Relaxed structures from a DFT study of interstitial Li inside the layer in free-standing monolayer 2H-WSe2

They can include metastable forms and reference structures, such as a clean host or a free molecule. Learned potentials proposed many of the starting structures, and made any amorphous part.

A slab (LiSe72W36, charge -1, net moment 2 μB), relaxed in r2SCAN+rVV10:
109
Lattice="19.7951 0 0 -9.8975 17.143 0 0 0 19" pbc="T T F"
Se 1.651 4.922 7.724
Se -4.809 16.11 7.726
Se 8.109 16.109 7.725
Se 6.605 1.892 7.839
Se 9.904 1.904 7.835
Se 13.192 1.905 7.835
Se 16.49 1.892 7.839
Se -1.642 4.773 7.839
Se 4.943 4.772 7.838
Se 8.244 4.759 7.843
Se 11.548 4.763 7.837
Se 14.852 4.759 7.843
Se -3.301 7.623 7.835
Se 6.602 7.623 7.835
Se 9.9 7.618 7.837
Se 13.196 7.618 7.837
Se -0.01 7.659 7.84
Se 3.311 7.659 7.839
Se -4.945 10.471 7.835
Se -1.642 10.48 7.83
Se 1.65 10.489 7.831
Se 4.942 10.48 7.83
Se 8.246 10.471 7.835
Se 11.548 10.481 7.843
Se -6.584 13.333 7.84
Se -3.269 13.303 7.84
Se 0.012 13.327 7.832
Se 3.288 13.326 7.831
Se 6.568 13.303 7.839
Se 9.884 13.333 7.839
Se -1.609 16.179 7.841
Se 1.65 16.182 7.831
Se 4.909 16.179 7.84
Se 0.011 1.898 7.903
Se 3.289 1.897 7.905
Se -8.248 16.201 7.906
W 9.922 -0.001 9.502
W 13.173 -0.001 9.502
Li 1.651 0.95 9.485
W 8.255 2.845 9.502
W 14.841 2.845 9.501
W 4.972 2.87 9.5
W 11.548 2.858 9.502
W 18.124 2.87 9.5
W 1.65 3.214 9.497
W -3.291 5.726 9.501
W 6.592 5.725 9.501
W 9.899 5.714 9.502
W 13.197 5.714 9.502
W 0.031 5.757 9.5
W 3.272 5.757 9.5
W -4.95 8.57 9.502
W -1.661 8.592 9.502
W 1.65 8.602 9.502
W 4.962 8.592 9.502
W 8.25 8.57 9.502
W 11.548 8.57 9.502
W -6.584 11.428 9.502
W -3.286 11.407 9.503
W 0.005 11.431 9.503
W 3.295 11.431 9.502
W 6.586 11.408 9.502
W 9.885 11.428 9.501
W -4.895 14.288 9.502
W -1.623 14.269 9.503
W 1.65 14.281 9.503
W 4.922 14.269 9.502
W 8.194 14.289 9.501
W 11.547 14.259 9.501
W -6.288 16.962 9.499
W 9.587 16.963 9.499
W -3.275 17.096 9.502
W 6.576 17.094 9.501
Se 0.015 1.897 11.09
Se 3.286 1.897 11.091
Se -8.248 16.206 11.09
Se 6.603 1.893 11.163
Se 9.903 1.905 11.169
Se 13.193 1.905 11.169
Se 16.492 1.893 11.162
Se -1.641 4.772 11.162
Se 4.942 4.772 11.162
Se 8.243 4.759 11.159
Se 11.548 4.763 11.167
Se 14.853 4.758 11.16
Se -3.301 7.623 11.169
Se 6.602 7.622 11.168
Se 9.899 7.618 11.167
Se 13.196 7.618 11.167
Se -0.01 7.658 11.163
Se 3.311 7.657 11.163
Se -4.946 10.471 11.169
Se -1.642 10.48 11.174
Se 1.65 10.488 11.173
Se 4.942 10.479 11.174
Se 8.246 10.471 11.168
Se 11.548 10.481 11.161
Se -6.586 13.334 11.162
Se -3.27 13.304 11.165
Se 0.012 13.327 11.174
Se 3.288 13.326 11.174
Se 6.569 13.304 11.164
Se 9.884 13.334 11.162
Se -1.61 16.179 11.164
Se 1.65 16.183 11.174
Se 4.91 16.179 11.164
Se 1.651 4.919 11.274
Se -4.811 16.111 11.275
Se 8.112 16.111 11.276

A slab (LiSe72W36, charge -1), relaxed in r2SCAN+rVV10:
109
Lattice="19.7951 0 0 -9.8975 17.143 0 0 0 19" pbc="T T F"
Se 8.07 16.088 7.672
Se 6.646 1.909 7.837
Se 9.921 1.908 7.832
Se 13.201 1.899 7.828
Se 16.501 1.864 7.841
Se -1.635 4.741 7.833
Se 14.863 4.747 7.841
Se 4.976 4.801 7.837
Se 8.27 4.774 7.833
Se 11.564 4.767 7.834
Se 1.673 4.873 7.766
Se -3.299 7.614 7.832
Se -0.007 7.628 7.841
Se 6.613 7.638 7.832
Se 9.91 7.631 7.834
Se 13.203 7.623 7.833
Se 3.312 7.653 7.828
Se -4.953 10.48 7.832
Se -1.655 10.473 7.828
Se 1.636 10.475 7.828
Se 4.932 10.474 7.826
Se 8.245 10.483 7.829
Se 11.543 10.498 7.842
Se -3.295 13.323 7.841
Se -0.008 13.322 7.828
Se 3.267 13.315 7.823
Se 6.546 13.295 7.837
Se -6.61 13.357 7.834
Se 9.865 13.358 7.841
Se -4.841 16.155 7.767
Se -1.614 16.184 7.828
Se 1.639 16.177 7.826
Se 4.889 16.164 7.836
Se 0.049 1.876 7.919
Se 3.38 1.951 7.853
Se -8.249 16.248 7.919
Li 1.462 0.845 9.515
W 14.849 2.83 9.498
W 5.009 2.892 9.498
W 8.284 2.867 9.498
W 11.565 2.859 9.497
W 18.139 2.851 9.499
W 1.779 3.105 9.499
W -3.28 5.71 9.498
W 0.022 5.716 9.498
W 6.625 5.741 9.498
W 9.915 5.725 9.497
W 13.211 5.717 9.497
W 3.299 5.767 9.498
W -4.946 8.573 9.498
W -1.66 8.578 9.498
W 1.653 8.584 9.498
W 4.956 8.588 9.497
W 8.259 8.586 9.498
W 11.556 8.582 9.498
W -6.592 11.448 9.498
W -3.299 11.417 9.498
W -0.01 11.423 9.497
W 3.28 11.422 9.497
W 6.576 11.401 9.498
W 9.875 11.445 9.498
W -4.936 14.304 9.499
W -1.637 14.282 9.498
W 1.634 14.273 9.497
W 4.896 14.255 9.498
W 8.153 14.312 9.499
W 11.539 14.284 9.5
W 9.486 16.905 9.501
W 6.573 17.047 9.499
W -6.319 17.131 9.5
W -3.254 17.116 9.498
W 0.017 17.141 9.497
W 3.264 17.138 9.498
Se 0.045 1.879 11.086
Se 3.382 1.952 11.146
Se -8.248 16.243 11.086
Se 6.647 1.909 11.159
Se 9.921 1.908 11.163
Se 13.201 1.899 11.167
Se 16.499 1.865 11.157
Se -1.636 4.742 11.163
Se 14.862 4.748 11.154
Se 4.977 4.801 11.159
Se 8.27 4.775 11.162
Se 11.564 4.767 11.161
Se 1.673 4.875 11.231
Se -3.299 7.614 11.163
Se -0.007 7.629 11.155
Se 6.613 7.638 11.163
Se 9.91 7.631 11.161
Se 13.203 7.623 11.162
Se 3.312 7.654 11.167
Se -4.953 10.479 11.163
Se -1.655 10.473 11.167
Se 1.636 10.475 11.167
Se 4.932 10.474 11.169
Se 8.245 10.483 11.167
Se 11.543 10.497 11.155
Se -3.294 13.323 11.155
Se -0.007 13.322 11.167
Se 3.267 13.315 11.172
Se 6.544 13.294 11.16
Se -6.609 13.355 11.164
Se 9.865 13.357 11.157
Se -4.839 16.155 11.231
Se -1.613 16.184 11.167
Se 1.639 16.177 11.169
Se 4.888 16.163 11.16
Se 8.068 16.087 11.328

A slab (LiSe72W36, charge -1, net moment 2 μB), relaxed in HSE06:
109
Lattice="19.7233 0 0 -9.8616 17.0809 0 0 0 19" pbc="T T F"
Se 1.647 4.911 7.734
Se -4.784 16.05 7.734
Se 8.077 16.049 7.719
Se 6.588 1.889 7.841
Se 9.871 1.897 7.836
Se 13.146 1.895 7.837
Se 16.432 1.875 7.843
Se 8.22 4.745 7.845
Se 11.509 4.745 7.839
Se 14.799 4.737 7.845
Se -1.64 4.751 7.842
Se 4.931 4.759 7.841
Se -3.292 7.594 7.836
Se -0.014 7.63 7.84
Se 3.299 7.634 7.84
Se 6.58 7.598 7.836
Se 9.865 7.592 7.839
Se 13.148 7.59 7.839
Se -4.93 10.432 7.836
Se -1.639 10.44 7.831
Se 1.641 10.447 7.832
Se 4.923 10.442 7.831
Se 8.215 10.436 7.837
Se 11.503 10.446 7.845
Se -6.566 13.284 7.842
Se -3.26 13.252 7.84
Se 0.007 13.276 7.832
Se 3.271 13.274 7.831
Se 6.539 13.256 7.84
Se 9.841 13.291 7.843
Se -1.6 16.12 7.84
Se 1.644 16.122 7.831
Se 4.889 16.114 7.84
Se 0.017 1.896 7.917
Se 3.277 1.891 7.914
Se -8.21 16.146 7.917
Li 1.641 0.947 9.499
W 8.229 2.837 9.5
W 11.508 2.847 9.5
W 14.788 2.83 9.5
W 4.968 2.867 9.5
W 18.057 2.857 9.5
W 1.649 3.208 9.5
W -3.282 5.703 9.5
W 0.02 5.739 9.5
W 3.275 5.741 9.5
W 6.573 5.706 9.5
W 9.866 5.695 9.5
W 13.15 5.692 9.5
W 8.221 8.541 9.5
W 11.506 8.541 9.5
W 14.791 8.538 9.5
W -1.657 8.559 9.5
W 1.641 8.566 9.5
W 4.942 8.561 9.5
W -6.563 11.385 9.5
W -3.277 11.364 9.5
W 0.001 11.387 9.5
W 3.279 11.386 9.5
W 6.56 11.367 9.5
W 9.846 11.39 9.5
W -4.881 14.227 9.5
W -1.621 14.217 9.5
W 1.64 14.226 9.5
W 4.897 14.213 9.5
W 8.151 14.244 9.5
W 11.503 14.208 9.5
W -6.258 16.903 9.5
W 9.544 16.896 9.5
W -3.251 17.045 9.5
W 6.551 17.016 9.5
W 0.025 17.079 9.5
W 3.264 17.077 9.5
Se 0.017 1.896 11.082
Se 3.277 1.891 11.086
Se -8.21 16.146 11.082
Se 6.588 1.889 11.158
Se 9.871 1.897 11.163
Se 13.146 1.895 11.163
Se 16.432 1.875 11.157
Se 8.22 4.745 11.155
Se 11.508 4.745 11.161
Se 14.799 4.737 11.155
Se -1.64 4.751 11.157
Se 4.931 4.759 11.158
Se -3.291 7.594 11.164
Se -0.014 7.63 11.16
Se 3.299 7.633 11.16
Se 6.579 7.598 11.163
Se 9.865 7.592 11.161
Se 13.148 7.59 11.161
Se -4.93 10.432 11.164
Se -1.639 10.44 11.168
Se 1.641 10.447 11.167
Se 4.923 10.442 11.168
Se 8.215 10.436 11.163
Se 11.503 10.446 11.155
Se -6.566 13.284 11.157
Se -3.26 13.252 11.16
Se 0.007 13.276 11.167
Se 3.271 13.274 11.169
Se 6.539 13.256 11.159
Se 9.841 13.291 11.157
Se -1.6 16.12 11.16
Se 1.644 16.122 11.168
Se 4.889 16.114 11.159
Se 1.647 4.911 11.266
Se 8.077 16.05 11.281
Se -4.784 16.05 11.266

A slab (LiSe72W36, charge -1), relaxed in HSE06:
109
Lattice="19.7233 0 0 -9.8616 17.0809 0 0 0 19" pbc="T T F"
Se 8.026 16.02 7.69
Se 6.629 1.904 7.843
Se 9.887 1.902 7.837
Se 13.152 1.891 7.834
Se 16.439 1.856 7.847
Se -1.629 4.722 7.838
Se 14.809 4.73 7.847
Se 4.963 4.788 7.844
Se 8.243 4.759 7.839
Se 11.523 4.75 7.84
Se 1.672 4.853 7.779
Se -3.287 7.585 7.838
Se -0.006 7.598 7.846
Se 3.299 7.627 7.833
Se 6.59 7.611 7.838
Se 9.875 7.604 7.84
Se 13.155 7.595 7.839
Se -4.936 10.442 7.838
Se -1.651 10.434 7.834
Se 1.627 10.435 7.834
Se 4.911 10.434 7.832
Se 8.214 10.445 7.834
Se 11.501 10.46 7.847
Se 6.512 13.241 7.838
Se -6.587 13.309 7.838
Se -3.285 13.276 7.846
Se -0.011 13.272 7.834
Se 3.249 13.263 7.829
Se 9.826 13.308 7.847
Se -4.822 16.101 7.778
Se -1.607 16.124 7.833
Se 1.63 16.117 7.832
Se 4.862 16.1 7.838
Se 0.051 1.868 7.925
Se 3.383 1.951 7.855
Se -8.217 16.189 7.924
W 3.561 0.004 9.501
Li 1.446 0.834 9.5
W 11.524 2.85 9.5
W 14.795 2.819 9.5
W 18.073 2.84 9.5
W 5 2.886 9.501
W 8.259 2.859 9.501
W 1.787 3.08 9.501
W -3.267 5.688 9.5
W 0.021 5.694 9.5
W 6.605 5.723 9.501
W 9.882 5.705 9.5
W 13.163 5.696 9.5
W 3.292 5.751 9.501
W -4.929 8.542 9.5
W -1.653 8.545 9.5
W 1.646 8.551 9.5
W 4.937 8.555 9.5
W 8.229 8.555 9.5
W 11.515 8.552 9.5
W -6.569 11.407 9.5
W -3.288 11.376 9.5
W -0.012 11.38 9.5
W 3.265 11.378 9.5
W 6.549 11.358 9.5
W 9.838 11.403 9.5
W -1.633 14.231 9.5
W 1.624 14.219 9.5
W 4.872 14.2 9.5
W 8.112 14.24 9.5
W 11.495 14.231 9.5
W -4.92 14.251 9.5
W 9.451 16.843 9.5
W 6.528 16.986 9.5
W -3.235 17.056 9.501
W 0.016 17.079 9.5
W 3.249 17.074 9.5
Se 0.051 1.868 11.076
Se 3.383 1.951 11.148
Se -8.218 16.189 11.077
Se 6.629 1.904 11.158
Se 9.888 1.902 11.163
Se 13.153 1.891 11.166
Se 16.439 1.856 11.153
Se -1.629 4.722 11.162
Se 14.809 4.73 11.153
Se 4.963 4.789 11.158
Se 8.243 4.759 11.162
Se 11.523 4.75 11.161
Se 1.671 4.854 11.223
Se -3.287 7.585 11.162
Se -0.006 7.598 11.154
Se 3.299 7.627 11.168
Se 6.59 7.612 11.163
Se 9.875 7.604 11.161
Se 13.155 7.595 11.161
Se -4.936 10.442 11.162
Se -1.651 10.434 11.166
Se 1.627 10.436 11.166
Se 4.911 10.434 11.168
Se 8.214 10.445 11.166
Se 11.501 10.46 11.153
Se 6.512 13.241 11.162
Se -6.587 13.308 11.162
Se -3.285 13.276 11.154
Se -0.01 13.272 11.166
Se 3.249 13.263 11.171
Se 9.826 13.308 11.153
Se -4.822 16.1 11.223
Se -1.606 16.124 11.168
Se 1.631 16.117 11.168
Se 4.862 16.1 11.161
Se 8.025 16.02 11.31

A slab (LiSe72W36, charge -1), relaxed in HSE06:
109
Lattice="19.7233 0 0 -9.8616 17.0809 0 0 0 19" pbc="T T F"
Se 1.65 4.905 7.737
Se 8.067 16.045 7.71
Se -4.789 16.057 7.738
Se 6.594 1.892 7.84
Se 9.873 1.898 7.835
Se 13.146 1.894 7.835
Se 16.432 1.871 7.843
Se -1.64 4.746 7.841
Se 8.223 4.747 7.843
Se 11.51 4.746 7.838
Se 14.799 4.735 7.845
Se 4.936 4.764 7.84
Se -3.292 7.592 7.835
Se -0.015 7.625 7.84
Se 3.299 7.633 7.838
Se 6.58 7.601 7.835
Se 9.865 7.595 7.838
Se 13.147 7.59 7.838
Se -4.932 10.433 7.835
Se -1.642 10.439 7.831
Se 1.637 10.445 7.832
Se 4.92 10.441 7.831
Se 8.213 10.438 7.836
Se 11.501 10.448 7.845
Se -6.572 13.288 7.841
Se -3.266 13.255 7.84
Se 0.003 13.276 7.832
Se 3.266 13.272 7.83
Se 6.534 13.255 7.84
Se 9.836 13.295 7.843
Se -1.602 16.121 7.838
Se 1.641 16.121 7.831
Se 4.885 16.111 7.84
Se 0.023 1.892 7.919
Se 3.292 1.9 7.906
Se -8.211 16.155 7.92
Li 1.603 0.925 9.502
W 8.233 2.841 9.499
W 11.509 2.848 9.499
W 14.788 2.827 9.499
W 4.974 2.872 9.499
W 18.057 2.854 9.499
W 1.664 3.197 9.499
W -3.281 5.701 9.499
W 0.018 5.731 9.499
W 3.279 5.742 9.499
W 6.577 5.709 9.499
W 9.868 5.697 9.499
W 13.151 5.692 9.499
W 8.221 8.543 9.499
W 11.505 8.543 9.499
W 14.79 8.539 9.499
W -1.659 8.557 9.499
W 1.64 8.563 9.499
W 4.941 8.561 9.499
W -6.565 11.389 9.499
W -3.281 11.366 9.499
W -0.002 11.386 9.499
W 3.276 11.385 9.499
W 6.557 11.366 9.499
W 9.843 11.393 9.499
W -4.889 14.231 9.499
W -1.625 14.219 9.499
W 1.636 14.225 9.499
W 4.891 14.211 9.499
W 8.143 14.247 9.5
W 11.501 14.21 9.499
W -6.261 16.924 9.499
W 9.522 16.884 9.5
W -3.249 17.049 9.499
W 6.548 17.009 9.5
W 0.023 17.079 9.499
W 3.26 17.076 9.499
Se 0.024 1.893 11.079
Se 3.292 1.901 11.091
Se -8.211 16.154 11.08
Se 6.594 1.893 11.158
Se 9.873 1.898 11.162
Se 13.146 1.894 11.163
Se 16.431 1.871 11.156
Se -1.64 4.746 11.157
Se 8.223 4.747 11.155
Se 11.51 4.746 11.16
Se 14.799 4.735 11.153
Se 4.936 4.764 11.158
Se -3.293 7.593 11.163
Se -0.015 7.625 11.158
Se 3.299 7.632 11.16
Se 6.58 7.601 11.162
Se 9.865 7.594 11.16
Se 13.147 7.59 11.16
Se -4.932 10.433 11.163
Se -1.642 10.439 11.167
Se 1.637 10.445 11.166
Se 4.92 10.441 11.168
Se 8.213 10.437 11.163
Se 11.501 10.448 11.153
Se -6.571 13.287 11.157
Se -3.266 13.255 11.158
Se 0.003 13.276 11.166
Se 3.266 13.272 11.168
Se 6.534 13.254 11.159
Se 9.836 13.294 11.156
Se -1.602 16.121 11.16
Se 1.641 16.121 11.168
Se 4.884 16.111 11.159
Se 1.65 4.904 11.261
Se 8.067 16.045 11.29
Se -4.789 16.057 11.262

A slab (LiSe72W36, charge -2, net moment 1 μB), relaxed in r2SCAN+rVV10:
109
Lattice="19.7951 0 0 -9.8975 17.143 0 0 0 19" pbc="T T F"
Se 1.651 4.915 7.725
Se -4.807 16.109 7.683
Se 8.114 16.112 7.697
Se 6.601 1.879 7.839
Se 9.901 1.9 7.833
Se 13.192 1.9 7.834
Se 16.489 1.883 7.84
Se -1.647 4.77 7.839
Se 4.945 4.764 7.838
Se 8.242 4.752 7.843
Se 11.547 4.761 7.838
Se 14.852 4.755 7.842
Se -3.303 7.624 7.834
Se 6.603 7.622 7.834
Se 9.899 7.62 7.837
Se 13.196 7.621 7.837
Se -0.011 7.653 7.839
Se 3.312 7.651 7.84
Se -4.947 10.478 7.833
Se -1.642 10.479 7.827
Se 1.652 10.483 7.829
Se 4.945 10.479 7.828
Se 8.249 10.477 7.833
Se 11.549 10.493 7.845
Se -3.271 13.309 7.843
Se 0.014 13.322 7.827
Se 3.289 13.322 7.828
Se 6.574 13.31 7.843
Se 9.888 13.349 7.839
Se -6.582 13.351 7.839
Se -1.612 16.175 7.842
Se 1.651 16.177 7.827
Se 4.913 16.177 7.841
Se 0.01 1.908 7.908
Se 3.278 1.9 7.914
Se -8.249 16.231 7.923
Li 1.672 0.9 9.502
W 8.254 2.838 9.5
W 14.838 2.842 9.5
W 4.964 2.865 9.5
W 11.546 2.854 9.5
W 18.128 2.867 9.5
W 1.637 3.206 9.5
W -3.297 5.725 9.5
W 3.275 5.747 9.5
W 6.594 5.722 9.5
W 9.896 5.714 9.5
W 13.198 5.714 9.5
W 0.029 5.751 9.5
W -4.95 8.575 9.5
W -1.66 8.592 9.5
W 1.65 8.596 9.5
W 4.962 8.59 9.5
W 8.25 8.573 9.5
W 11.547 8.576 9.5
W -6.58 11.439 9.5
W -3.285 11.406 9.5
W 0.007 11.428 9.499
W 3.297 11.427 9.499
W 6.588 11.408 9.5
W 9.884 11.439 9.5
W -4.889 14.326 9.5
W -1.615 14.265 9.499
W 1.651 14.275 9.499
W 4.919 14.267 9.5
W 8.197 14.316 9.5
W 11.548 14.277 9.5
W -6.237 16.958 9.5
W 9.549 16.983 9.5
W -3.299 17.065 9.5
W 0.028 17.137 9.5
W 3.274 17.137 9.5
W 6.594 17.071 9.5
Se 0.009 1.908 11.093
Se 3.278 1.9 11.087
Se -8.249 16.23 11.079
Se 6.602 1.879 11.16
Se 9.901 1.899 11.166
Se 13.192 1.9 11.165
Se 16.489 1.883 11.16
Se -1.647 4.77 11.161
Se 4.945 4.764 11.162
Se 8.242 4.752 11.157
Se 11.547 4.761 11.162
Se 14.852 4.755 11.158
Se -3.302 7.624 11.165
Se 6.603 7.622 11.165
Se 9.899 7.62 11.163
Se 13.196 7.621 11.162
Se -0.011 7.653 11.16
Se 3.312 7.651 11.16
Se -4.947 10.478 11.167
Se -1.642 10.479 11.172
Se 1.651 10.483 11.169
Se 4.944 10.479 11.171
Se 8.249 10.477 11.166
Se 11.549 10.493 11.155
Se -3.271 13.309 11.156
Se 0.014 13.322 11.172
Se 3.289 13.322 11.171
Se 6.574 13.31 11.157
Se 9.888 13.349 11.161
Se -6.582 13.351 11.161
Se -1.612 16.175 11.157
Se 1.651 16.177 11.172
Se 4.913 16.176 11.159
Se 1.651 4.915 11.275
Se -4.807 16.109 11.317
Se 8.113 16.111 11.303

A slab (LiSe72W36, charge -2, net moment 1 μB), relaxed in HSE06:
109
Lattice="19.7233 0 0 -9.8616 17.0809 0 0 0 19" pbc="T T F"
Se 1.644 4.908 7.736
Se -4.783 16.049 7.702
Se 8.072 16.05 7.704
Se 6.581 1.872 7.845
Se 9.867 1.893 7.837
Se 13.144 1.893 7.838
Se 16.429 1.872 7.845
Se 8.214 4.737 7.846
Se 11.505 4.744 7.841
Se 14.797 4.737 7.846
Se -1.643 4.753 7.843
Se 4.93 4.752 7.842
Se -3.292 7.598 7.838
Se -0.013 7.629 7.841
Se 3.3 7.629 7.841
Se 6.58 7.597 7.838
Se 9.864 7.594 7.841
Se 13.147 7.594 7.841
Se -4.93 10.44 7.837
Se -1.638 10.441 7.832
Se 1.644 10.445 7.834
Se 4.926 10.441 7.832
Se 8.218 10.44 7.837
Se 11.506 10.456 7.849
Se -6.56 13.303 7.843
Se -3.257 13.259 7.845
Se 0.014 13.272 7.831
Se 3.274 13.272 7.831
Se 6.545 13.259 7.845
Se 9.849 13.303 7.843
Se -1.601 16.113 7.842
Se 1.644 16.118 7.832
Se 4.888 16.113 7.841
Se 0.017 1.904 7.917
Se 3.27 1.901 7.918
Se -8.219 16.174 7.931
Li 1.646 0.897 9.5
W 8.227 2.829 9.5
W 11.505 2.844 9.5
W 14.784 2.83 9.5
W 4.951 2.859 9.5
W 18.06 2.86 9.5
W 1.643 3.196 9.499
W -3.285 5.705 9.5
W 0.018 5.739 9.5
W 3.271 5.738 9.5
W 6.572 5.704 9.5
W 9.862 5.694 9.5
W 13.149 5.694 9.5
W -4.933 8.544 9.5
W 8.221 8.543 9.5
W 11.505 8.546 9.5
W -1.655 8.561 9.5
W 1.644 8.565 9.5
W 4.943 8.561 9.5
W -6.558 11.399 9.5
W -3.274 11.366 9.5
W 0.005 11.385 9.5
W 3.283 11.385 9.5
W 6.563 11.366 9.5
W 9.846 11.398 9.5
W -1.609 14.212 9.5
W 1.644 14.222 9.5
W 4.897 14.213 9.5
W 11.505 14.225 9.5
W -4.868 14.26 9.5
W 8.158 14.258 9.5
W -6.219 16.912 9.5
W 9.507 16.917 9.5
W -3.267 17.005 9.5
W 6.555 17.005 9.5
W 0.026 17.075 9.5
W 3.262 17.074 9.5
Se 0.017 1.904 11.083
Se 3.27 1.902 11.082
Se -8.219 16.174 11.068
Se 6.581 1.872 11.155
Se 9.867 1.893 11.163
Se 13.144 1.893 11.162
Se 16.429 1.872 11.155
Se 8.214 4.737 11.153
Se 11.505 4.744 11.159
Se 14.797 4.737 11.154
Se -1.643 4.753 11.157
Se 4.93 4.752 11.157
Se -3.292 7.597 11.162
Se -0.013 7.629 11.159
Se 3.301 7.629 11.159
Se 6.58 7.597 11.162
Se 9.864 7.594 11.159
Se 13.147 7.594 11.159
Se -4.93 10.44 11.163
Se -1.638 10.441 11.169
Se 1.644 10.445 11.167
Se 4.926 10.441 11.169
Se 8.218 10.44 11.163
Se 11.506 10.457 11.151
Se -6.56 13.304 11.156
Se -3.257 13.259 11.156
Se 0.014 13.272 11.17
Se 3.274 13.272 11.169
Se 6.545 13.259 11.155
Se 9.849 13.303 11.157
Se -1.601 16.113 11.159
Se 1.644 16.119 11.169
Se 4.888 16.113 11.159
Se 1.644 4.908 11.264
Se -4.784 16.05 11.298
Se 8.073 16.05 11.296

A slab (LiSe72W36, charge +2, net moment 1 μB), relaxed in HSE06:
109
Lattice="19.7233 0 0 -9.8616 17.0809 0 0 0 19" pbc="T T F"
Se 0.068 2.216 6.743
Se -1.643 4.981 6.768
Se 8.049 15.931 6.773
Se 4.763 16.018 6.779
Se 16.63 1.79 6.89
Se 6.558 1.893 6.946
Se 9.858 1.896 6.902
Se 13.185 1.878 6.869
Se 4.94 4.736 6.924
Se 8.223 4.735 6.916
Se 11.519 4.732 6.892
Se 14.823 4.727 6.867
Se 1.678 4.895 6.86
Se 3.302 7.628 6.909
Se 6.583 7.582 6.911
Se 9.868 7.578 6.913
Se 13.145 7.59 6.903
Se -3.316 7.667 6.89
Se 0.002 7.698 6.883
Se 4.913 10.414 6.907
Se 8.224 10.417 6.93
Se 11.506 10.432 6.946
Se -4.965 10.476 6.932
Se -1.682 10.489 6.911
Se 1.614 10.464 6.898
Se 3.215 13.238 6.889
Se 6.497 13.192 6.877
Se -0.055 13.299 6.911
Se -1.696 16.143 6.939
Se 1.579 16.121 6.894
Se 3.253 1.847 6.996
Se -6.624 13.326 7.021
Se -3.344 13.317 6.964
Se 9.892 13.277 6.985
Se -4.994 16.137 7.009
Se -8.516 16.302 7.394
W 18.634 0.669 8.366
W 11.537 2.826 8.545
W 14.878 2.802 8.499
W 1.677 3.048 8.538
W -1.535 3.209 8.473
W -3.28 5.747 8.529
W 13.18 5.67 8.545
W -0.001 5.805 8.536
W 4.854 14.187 8.543
W 6.361 16.81 8.481
W 3.265 17.048 8.532
W 6.557 0.015 8.634
W 9.839 0.008 8.574
W 8.229 2.843 8.585
W 4.927 2.858 8.612
W 3.302 5.732 8.573
W 6.579 5.694 8.581
W 9.879 5.678 8.568
W 4.941 8.539 8.578
W 8.22 8.516 8.583
W 11.507 8.515 8.586
W -1.659 8.591 8.562
W 1.644 8.587 8.567
W 14.772 8.561 8.573
W 6.545 11.349 8.579
W -3.316 11.403 8.603
W -0.026 11.408 8.577
W 3.257 11.368 8.569
W 9.856 11.354 8.615
W 13.135 11.371 8.632
W 8.127 14.094 8.553
W -1.669 14.247 8.603
W 1.602 14.224 8.564
W -4.953 14.249 8.672
W -6.55 17.045 8.748
W 11.496 14.194 8.753
Se 16.643 1.787 10.028
Se 0.051 2.047 10.139
Se 8.19 16.045 10.131
Se 9.897 1.905 10.232
Se 13.227 1.884 10.176
Se 8.238 4.745 10.239
Se 11.542 4.719 10.211
Se 14.842 4.689 10.177
Se 1.635 4.874 10.239
Se -3.302 7.621 10.218
Se 3.288 7.626 10.237
Se 6.578 7.582 10.25
Se 9.867 7.559 10.244
Se 13.159 7.551 10.231
Se -0.004 7.668 10.226
Se 4.905 10.422 10.245
Se -1.657 10.457 10.249
Se 1.62 10.458 10.244
Se 6.487 13.236 10.24
Se 3.234 13.257 10.228
Se 1.623 16.133 10.217
Se 6.588 1.93 10.272
Se 3.238 1.955 10.27
Se 4.936 4.77 10.252
Se -1.638 4.908 10.259
Se -4.934 10.417 10.272
Se 8.193 10.4 10.254
Se 11.492 10.387 10.276
Se -6.557 13.219 10.346
Se 9.782 13.235 10.294
Se -3.278 13.278 10.287
Se -0.017 13.293 10.251
Se -1.631 16.146 10.266
Se 4.822 16.053 10.259
Se -4.867 16.135 10.361
Se -8.117 16.057 10.529
Li -6.609 15.121 12.257
